Relaxed surfaces of ScNi2Si2 (I4/mmm)

Miller indices refer to the conventional cell with roughly a = 3.8 Å, c = 9.5 Å. A slab's termination, or an adsorbate's site, needn't be the most stable one. Unless it was free, the lattice is the bulk crystal's, which may come from another functional.

A (103) slab (6 Ni, 3 Sc and 6 Si atoms), relaxed in r2SCAN:
15
Lattice="3.7941 0 0 -1.897 7.4217 0 0 0 20.9882" pbc="T T F"
Si 0 6.59 7.666
Ni 1.897 1.437 7.796
Si 0 2.394 8.289
Sc 1.897 4.583 8.254
Ni 0 0.025 8.579
Ni 0 6.07 9.883
Si 0 3.795 10.203
Sc 1.897 1.603 10.494
Si 1.897 6.832 10.786
Ni 1.897 4.558 11.105
Ni 0 3.181 12.409
Si 0 0.812 12.699
Sc 0 6.044 12.734
Ni 1.897 1.769 13.192
Si 1.897 4.037 13.322

A (103) slab with S added as an adsorbate (12 Ni, 1 S, 6 Sc and 12 Si atoms), relaxed in r2SCAN with the first 16 atoms held:
31
Lattice="7.5882 0 0 -1.897 7.4217 0 0 0 20.9882" pbc="T T F"
Si 0 6.59 6.416
Si 3.795 6.59 6.416
Ni 1.897 1.437 6.546
Ni 5.691 1.437 6.546
Si 0 2.394 7.039
Si 3.794 2.394 7.039
Sc 1.897 4.583 7.004
Sc 5.691 4.583 7.004
Ni 0 0.025 7.329
Ni 3.794 0.025 7.329
Ni 0 6.07 8.633
Ni 3.794 6.07 8.633
Si 0 3.795 8.953
Si 3.794 3.795 8.953
Sc 1.897 1.603 9.244
Sc 5.691 1.603 9.244
Si 1.898 6.822 9.549
Si 5.689 6.823 9.55
Ni 1.894 4.545 9.893
Ni 5.693 4.559 9.869
Ni -0.002 3.191 11.148
Ni 3.799 3.222 11.149
Si 3.805 0.91 11.347
Si -0.013 0.834 11.434
Sc 0.049 6.117 11.596
Sc 3.745 6.109 11.596
Ni 5.692 1.807 11.948
Ni 1.896 1.75 11.967
Si 1.895 3.968 12.097
Si 5.697 4.073 12.091
S 1.889 5.643 13.415
